Relaxed surfaces of Sr11Pb4Ti10O35 (I4)

Miller indices refer to the conventional cell with roughly a = 8.7 Å, c = 20.4 Å. A slab's termination, or an adsorbate's site, needn't be the most stable one. Unless it was free, the lattice is the bulk crystal's, which may come from another functional.

A (001) slab (70 O, 8 Pb, 22 Sr and 20 Ti atoms), relaxed in r2SCAN with the first 20 atoms held:
120
Lattice="12.3526 0 0 0 12.3526 0 0 0 23.3504" pbc="T T F"
O 0 0 11.678
Sr 6.176 0 11.674
Sr 2.475 1.23 11.676
O 8.689 1.246 11.693
O 4.93 2.512 11.693
Sr 11.122 2.475 11.676
O 1.246 3.664 11.693
Sr 7.407 3.701 11.676
Sr 3.701 4.946 11.676
O 9.84 4.93 11.693
Sr 0 6.176 11.674
O 6.176 6.176 11.678
O 2.512 7.422 11.693
Sr 8.652 7.407 11.676
Sr 4.946 8.652 11.676
O 11.106 8.689 11.693
O 7.422 9.84 11.693
Sr 1.23 9.877 11.676
O 3.664 11.106 11.693
Sr 9.877 11.122 11.676
Pb 8.201 7.503 7.736
Pb 2.326 0.968 7.753
O 8.416 1.279 7.792
O 5.2 2.237 7.815
Pb 10.939 2.576 7.802
Pb 7.196 3.358 7.768
O 1.138 4.016 7.813
O 10.166 4.829 7.814
Pb 3.315 4.865 7.797
O 6.14 6.508 7.793
O 2.533 7.155 7.8
Pb 4.589 8.321 7.75
O 11.267 8.731 7.813
Pb 0.954 9.911 7.767
O 7.563 9.909 7.8
Pb 9.721 10.909 7.802
O 3.729 11.398 7.815
O 0.233 12.179 7.793
Sr 12.232 6.224 7.861
Sr 6.113 12.206 7.854
O 10.404 0.255 9.597
O 0.255 1.972 9.597
O 2.992 2.772 9.588
O 5.256 4.46 9.626
Ti 9.818 4.939 9.623
O 7.941 5.272 9.623
O 2.794 9.374 9.605
Ti 3.637 11.112 9.647
Ti 8.588 1.2 9.675
Ti 4.847 2.373 9.658
O 9.637 2.948 9.672
Ti 1.106 3.699 9.681
Ti 6.104 6.103 9.691
O 10.265 6.893 9.687
O 4.456 7.178 9.742
O 7.213 7.955 9.736
Ti 11.056 8.623 9.713
O 9.444 9.634 9.705
Ti 7.326 9.861 9.745
O 5.489 10.239 9.68
O 12.137 10.39 9.732
O 1.998 12.124 9.748
Ti 12.287 12.321 9.673
O 4.646 0.529 9.843
O 6.939 2.207 9.801
O 2.2 5.446 9.797
Ti 2.401 7.383 9.767
O 0.563 7.731 9.763
O 7.759 11.832 9.766
O 11.845 4.616 9.857
O 4.244 0.649 13.642
O 6.773 1.771 13.639
O 11.709 4.24 13.641
O 1.772 5.591 13.646
O 10.59 6.773 13.641
O 5.593 10.586 13.646
Ti 0.002 0.004 13.716
O 10.536 0.704 13.676
Ti 8.649 1.235 13.69
O 0.705 1.822 13.679
Ti 4.944 2.477 13.672
O 9.184 3.117 13.678
O 3.12 3.178 13.681
Ti 1.238 3.703 13.69
O 5.653 4.302 13.678
Ti 9.877 4.939 13.662
O 8.055 5.654 13.674
Ti 6.176 6.179 13.733
O 4.298 6.706 13.683
Ti 2.474 7.41 13.748
O 0.655 8.12 13.66
O 6.707 8.06 13.68
Ti 11.121 8.651 13.719
O 3.178 9.23 13.684
O 9.237 9.18 13.69
Ti 7.416 9.88 13.737
O 11.653 10.532 13.673
Ti 3.706 11.118 13.673
O 1.824 11.654 13.669
O 8.121 11.701 13.652
Sr 6.159 0.022 15.406
Sr 2.492 1.232 15.41
Sr 11.115 2.493 15.41
Sr 7.418 3.692 15.415
Sr 3.709 4.916 15.423
Sr 12.332 6.149 15.41
Sr 8.67 7.382 15.422
Sr 4.945 8.673 15.425
Sr 1.241 9.901 15.418
Sr 9.884 11.142 15.419
O 8.639 1.228 15.609
O 4.955 2.458 15.605
O 1.226 3.725 15.608
O 9.901 4.96 15.604
O 6.183 6.179 15.628
O 2.468 7.401 15.63
O 11.129 8.636 15.618
O 7.396 9.897 15.625
O 3.715 11.128 15.605
O 0.003 12.341 15.621

A (100) slab (105 O, 12 Pb, 33 Sr and 30 Ti atoms), relaxed in r2SCAN with the first 60 atoms held:
180
Lattice="8.7346 0 0 0 20.474 0 0 0 27.8827" pbc="T T F"
O 7.806 6.294 12.067
Pb 7.799 16.628 12.093
O 3.496 1.931 12.19
Sr 7.853 3.774 12.218
Ti 7.885 8.23 12.199
O 3.468 8.289 12.209
O 7.839 10.242 12.232
O 3.497 12.214 12.202
Ti 7.855 12.186 12.196
O 7.855 14.164 12.164
O 3.517 18.577 12.202
Sr 7.854 20.462 12.194
O 1.71 0.005 13.046
Pb 1.848 6.391 13.006
O 6.099 8.289 13.042
O 1.874 16.531 13.013
Ti 1.745 1.949 13.062
O 6.119 1.931 13.07
O 1.778 3.927 13.062
Sr 1.747 10.225 13.061
O 6.106 12.214 13.071
Sr 1.724 14.011 13.06
Ti 1.742 18.467 13.092
O 6.106 18.577 13.091
O 0 1.982 13.941
Sr 4.367 3.736 13.941
O 4.367 6.249 13.941
O 0 8.269 13.941
Ti 4.367 8.332 13.941
O 4.367 10.227 13.941
O 0 12.219 13.941
Ti 4.367 12.294 13.941
O 4.367 14.2 13.941
Sr 4.367 16.706 13.941
O 0 18.506 13.941
Sr 4.367 20.46 13.941
O 7.025 0.005 14.837
O 2.616 1.931 14.813
Ti 6.989 1.949 14.821
O 6.957 3.927 14.82
O 2.635 8.289 14.84
Sr 6.988 10.225 14.822
O 2.628 12.214 14.812
Sr 7.011 14.011 14.823
Ti 6.992 18.467 14.791
O 2.628 18.577 14.791
Pb 6.886 6.391 14.876
O 6.861 16.531 14.87
O 5.239 1.931 15.693
Sr 0.881 3.774 15.665
Ti 0.85 8.23 15.684
O 5.266 8.289 15.673
O 0.895 10.242 15.651
Ti 0.88 12.186 15.687
O 5.238 12.214 15.68
O 0.879 14.164 15.719
O 5.217 18.577 15.68
Sr 0.88 20.462 15.688
O 0.929 6.294 15.815
Pb 0.935 16.628 15.79
O 4.125 3.198 7.265
O 3.893 17.028 7.3
O 3.893 20.406 7.42
O 4.592 12.336 7.452
O 7.425 8.205 7.798
Sr 3.339 10.369 7.827
O 7.661 12.238 7.784
Ti 3.453 1.744 7.937
Sr 3.786 14.481 7.925
O 7.634 2.017 7.995
O 7.653 18.543 7.981
Ti 3.483 18.605 7.967
Pb 3.626 6.249 8.092
Ti 6.088 12.243 8.517
Sr 6.281 0.056 8.736
O 1.818 2.01 8.717
Sr 6.085 3.735 8.711
O 1.749 12.045 8.732
O 1.84 18.568 8.75
Ti 6.06 8.343 8.829
O 1.488 8.573 8.767
Pb 6.357 16.834 8.778
O 5.741 6.218 8.887
O 4.07 8.261 8.872
O 5.787 10.264 8.857
O 5.924 14.107 9.017
Sr 8.498 10.305 9.172
Ti 8.704 2.141 9.378
Sr 8.653 6.551 9.433
Ti 8.733 18.676 9.403
O 4.417 1.802 9.504
Sr 8.518 13.915 9.454
O 4.549 18.601 9.463
O 8.722 0.006 9.67
O 8.677 4.016 9.698
O 8.712 16.419 9.752
O 2.563 6.31 10.158
Ti 2.492 8.38 10.228
O 2.925 13.996 10.239
O 2.962 10.289 10.37
Ti 2.435 12.196 10.396
O 6.99 1.982 10.53
Sr 2.527 3.731 10.545
O 6.915 8.323 10.46
O 6.903 12.124 10.488
Pb 2.248 16.714 10.528
O 7.033 18.5 10.534
Sr 2.508 0.037 10.606
O 5.151 3.911 11.287
O 0.868 8.324 11.302
O 0.865 12.229 11.311
O 0.962 18.499 11.316
O 5.272 20.469 11.336
Ti 5.303 1.926 11.351
O 0.913 1.982 11.351
Pb 5.26 6.328 11.425
Sr 5.262 14.069 11.389
O 5.325 16.565 11.436
Ti 5.25 18.485 11.365
Sr 5.286 10.258 11.466
Sr 3.449 10.258 16.417
O 3.41 16.565 16.447
Ti 3.431 1.926 16.531
O 7.822 1.982 16.531
Pb 3.474 6.328 16.458
Sr 3.472 14.069 16.493
Ti 3.484 18.485 16.518
O 3.462 20.469 16.547
O 3.584 3.911 16.596
O 7.866 8.324 16.58
O 7.87 12.229 16.572
O 7.772 18.499 16.566
Sr 6.226 0.037 17.276
Sr 6.208 3.731 17.337
O 1.702 18.5 17.348
O 1.745 1.982 17.353
O 1.819 8.323 17.423
O 1.832 12.124 17.395
Pb 6.486 16.714 17.355
O 5.773 10.289 17.512
Ti 6.299 12.196 17.486
O 5.81 13.996 17.644
O 6.172 6.31 17.725
Ti 6.243 8.38 17.655
O 0.023 16.419 18.131
O 0.013 0.006 18.213
O 0.058 4.016 18.185
O 4.318 1.802 18.379
Sr 0.082 6.551 18.45
Sr 0.216 13.915 18.428
O 4.186 18.601 18.42
Ti 0.03 2.141 18.505
Ti 0.002 18.676 18.48
Sr 0.236 10.305 18.71
O 2.81 14.107 18.865
O 2.993 6.218 18.996
O 4.664 8.261 19.011
O 2.947 10.264 19.026
Sr 2.454 0.056 19.147
Ti 2.675 8.343 19.053
O 7.246 8.573 19.116
Pb 2.377 16.834 19.105
O 6.895 18.568 19.133
O 6.916 2.01 19.166
Sr 2.65 3.735 19.171
O 6.985 12.045 19.151
Ti 2.646 12.243 19.366
Pb 5.109 6.249 19.791
Ti 5.282 1.744 19.946
O 1.1 2.017 19.887
O 1.082 18.543 19.902
Ti 5.251 18.605 19.916
Sr 4.948 14.481 19.958
O 1.31 8.205 20.085
Sr 5.396 10.369 20.055
O 1.074 12.238 20.099
O 4.143 12.336 20.431
O 4.842 20.406 20.463
O 4.61 3.198 20.618
O 4.842 17.028 20.582

A (101) slab (70 O, 8 Pb, 22 Sr and 20 Ti atoms), relaxed in r2SCAN with the first 54 atoms held:
120
Lattice="8.7346 0 0 -4.3673 11.1297 0 0 0 31.6247" pbc="T T F"
Pb 5.302 5.153 12.002
O 1.778 2.243 12.543
O 0 0.109 12.589
O -0.929 4.811 12.557
O 2.658 9.069 12.637
O 0.85 6.988 12.666
Sr 4.367 1.723 13.277
Ti -0.85 6.539 13.438
Sr 5.248 8.719 13.413
O -1.752 10.85 13.37
Ti 2.622 10.864 13.385
Pb 1.848 4.532 13.459
O 3.468 6.59 13.471
O 6.957 1.553 14.161
O 6.099 6.263 14.237
O 0.871 10.504 14.18
O 4.367 4.034 14.263
O -0.895 8.378 14.258
Sr 0.881 1.081 14.877
Sr 1.747 8.036 15.014
Ti -0.88 10.18 14.988
O 3.497 10.203 15.004
O 0 5.892 15.056
Ti 4.367 5.95 15.081
Pb 6.886 3.798 15.179
O 3.488 0.882 15.734
O 4.367 7.693 15.824
O -2.628 9.862 15.803
O 2.635 5.558 15.891
O 0.929 3.34 16.005
Sr 6.091 0.39 16.498
Pb 3.432 3.177 16.636
Ti 0.85 5.172 16.643
Sr -1.747 7.346 16.633
O 0 9.525 16.606
Ti 4.367 9.594 16.635
O 5.266 5.231 16.657
O 0 0.217 17.383
O 6.241 2.726 17.444
O 0.895 7.036 17.403
O 2.628 9.179 17.405
O -0.85 4.926 17.501
Sr -1.724 10.827 18.12
Sr 3.487 6.663 18.234
Ti 0.88 8.81 18.199
O 5.238 8.838 18.203
Ti 6.11 4.475 18.276
O 1.739 4.577 18.319
Sr 0 2.523 18.367
O 6.077 6.344 19.024
O -0.871 8.452 18.992
O 0.879 10.617 19.004
O 4.367 4.178 19.073
O 2.493 1.998 19.152
Pb 3.825 7.043 7.226
O 0.956 1.302 7.487
O 1.736 7.933 7.502
O 3.795 5.135 8.22
Sr 5.841 3.988 8.541
Sr -1.853 10.896 8.643
O 4.181 1.894 8.681
O 5.001 8.559 8.734
Ti -0.038 1.939 8.753
Ti 0.841 8.668 8.827
O 6.946 1.492 9.155
O 0.069 3.711 9.246
O -0.909 8.252 9.225
O 0.883 10.446 9.222
Sr 2.628 3.606 9.583
O 6.265 6.028 9.752
Ti 5.164 1.221 9.99
Ti -2.734 7.83 10.059
O 0.815 1.103 10.162
O 1.678 7.993 10.309
Sr 3.514 10.027 10.336
Sr -0.079 5.938 10.395
O 5.368 2.919 10.917
O -2.641 9.799 10.944
O 3.526 0.686 10.99
O 4.369 7.588 11.164
O 2.419 5.377 11.277
Ti 1.801 0.453 11.744
Sr -0.917 2.404 11.737
O 6.162 0.385 11.783
Ti 2.666 7.177 11.781
O -1.691 7.377 11.932
Sr -0.052 9.398 11.851
Sr 0.024 5.999 19.727
Ti -2.654 8.159 19.736
Sr 3.471 10.066 19.707
Pb 5.413 1.809 19.803
Ti 2.576 3.85 19.797
O 1.708 8.102 19.845
O 6.974 3.867 19.945
O 4.375 7.73 20.563
O 0.845 3.433 20.665
O 2.515 5.588 20.73
O -2.597 9.875 20.654
O 7.761 1.214 20.931
Sr 0.071 9.525 21.213
Sr 5.213 5.297 21.281
Pb 1.597 1.235 21.394
O -1.738 7.364 21.44
O 3.518 3.144 21.519
Ti 2.673 7.437 21.572
Ti -0.795 3.208 21.8
O 2.868 9.374 22.064
O 4.829 0.514 22.478
O 6.153 3.086 22.537
O -0.612 4.991 22.485
O 0.921 7.408 22.463
Ti 4.495 2.341 22.871
O 3.657 6.659 22.88
Ti -0.757 6.795 22.876
Sr 5.237 8.558 22.908
Pb 7.055 0.278 23.011
O 0.255 2.474 23.024
Sr 1.988 4.482 23.105
O -1.675 7.546 24.135
O 3.583 2.929 24.196

A (110) slab (70 O, 8 Pb, 22 Sr and 20 Ti atoms), relaxed in r2SCAN with the first 44 atoms held:
120
Lattice="11.9559 0 0 -5.5747 10.5767 0 0 0 27.7675" pbc="T T F"
Sr 11.944 0.007 12.031
Sr 8.73 1.946 12.031
O 6.583 3.241 12.031
Ti 4.952 4.226 12.031
O 3.182 5.294 12.031
Ti 1.56 6.272 12.031
O -0.224 7.348 12.031
Sr -2.375 8.646 12.031
O 3.93 2.687 12.645
O 0.561 4.702 12.62
O 7.076 7.991 12.653
O 3.811 9.989 12.659
O -2.126 4.109 13.137
O 4.629 0.072 13.24
Pb 1.16 9.366 13.151
Ti 2.948 1.113 13.263
O 1.302 2.148 13.277
Ti -0.45 3.141 13.286
Sr 7.709 5.473 13.277
Sr 4.459 7.414 13.261
O 10.656 1.518 13.861
O 5.2 4.793 13.876
O 1.827 6.799 13.891
O -3.6 10.112 13.886
O 8.009 1.09 14.45
Sr 5.778 2.272 14.523
Sr 2.545 4.241 14.506
Pb -0.681 6.316 14.473
O -2.837 7.512 14.484
Ti 7.414 8.515 14.507
O 5.742 9.507 14.543
Ti 4.014 10.539 14.488
O 3.292 1.62 15.119
O -0.09 3.661 15.119
O 6.483 6.909 15.119
O 3.101 8.949 15.119
Sr 0.625 1.06 15.732
Ti 5.496 5.336 15.731
O 3.839 6.353 15.695
Sr -1.7 9.694 15.715
Pb 9.242 2.946 15.765
O 7.178 4.295 15.754
Ti 2.12 7.4 15.75
O 0.386 8.272 15.787
O 1.902 5.611 7.531
O 4.846 4.454 7.643
O -3.715 9.818 7.813
Ti 4.568 2.979 8.491
Ti 0.538 5.296 8.495
O -0.8 6.594 8.478
Sr -2.97 7.652 8.487
Sr 5.851 9.434 8.514
Pb 8.072 0.975 8.569
O 3.223 1.682 8.841
O 6.172 2.202 8.815
O -0.101 3.54 8.775
O 6.56 6.946 8.943
O 3.339 8.745 8.929
Sr 3.778 6.215 9.09
Ti 2.302 0.083 9.303
O 0.555 0.989 9.492
O 9.134 2.816 9.515
Pb 0.371 8.373 9.503
Sr 7.102 4.464 9.563
Ti -0.969 2.141 9.652
O -1.593 9.512 9.721
O 10.046 0.402 9.976
O 4.414 3.76 10.177
O 1.303 5.667 10.153
O -4.247 9.033 10.269
O 7.413 0.054 10.626
Ti 3.433 9.344 10.615
Ti 6.76 7.45 10.746
Sr 5.086 1.084 10.87
Sr 1.956 3.093 10.861
O 8.533 6.397 10.857
O 5.118 8.423 10.855
Pb -1.411 5.272 11.006
O 2.602 0.651 11.422
O -0.68 2.534 11.38
O 5.872 5.793 11.41
O 2.398 7.928 11.442
O 10.027 0.446 16.378
O 4.55 3.783 16.396
O 1.272 5.764 16.435
O -4.172 9.013 16.391
Sr 8.362 6.489 16.845
Sr 5.004 8.549 16.938
O 5.284 1.143 17.032
O 1.909 3.142 16.962
Ti 0.118 4.275 16.996
O -1.444 5.378 16.975
Ti 3.574 2.253 17.069
Pb 1.895 10.568 17.123
O -0.771 2.638 17.498
O 5.876 5.918 17.602
O 2.576 7.846 17.566
O 2.605 0.596 17.804
O 8.591 2.161 18.136
Ti -3.88 9.466 18.11
O -2.098 8.759 18.233
Sr 6.351 3.424 18.265
Sr 2.977 5.31 18.334
Sr -0.089 7.205 18.3
O -5.469 10.574 18.282
Ti 10.266 0.906 18.406
O 0.474 4.561 18.821
O 3.907 2.714 18.862
O 7.353 7.89 18.905
O 3.781 10.002 18.869
Sr 4.643 0.167 19.175
Sr 1.161 2.192 19.188
O 1.078 9.468 19.152
Pb -1.957 3.764 19.317
Ti 6.061 6.599 19.331
Ti 2.62 8.351 19.359
O 4.406 7.317 19.532
O 10.782 1.822 19.951
O 1.764 6.969 19.96
O 6.533 5.094 20.067
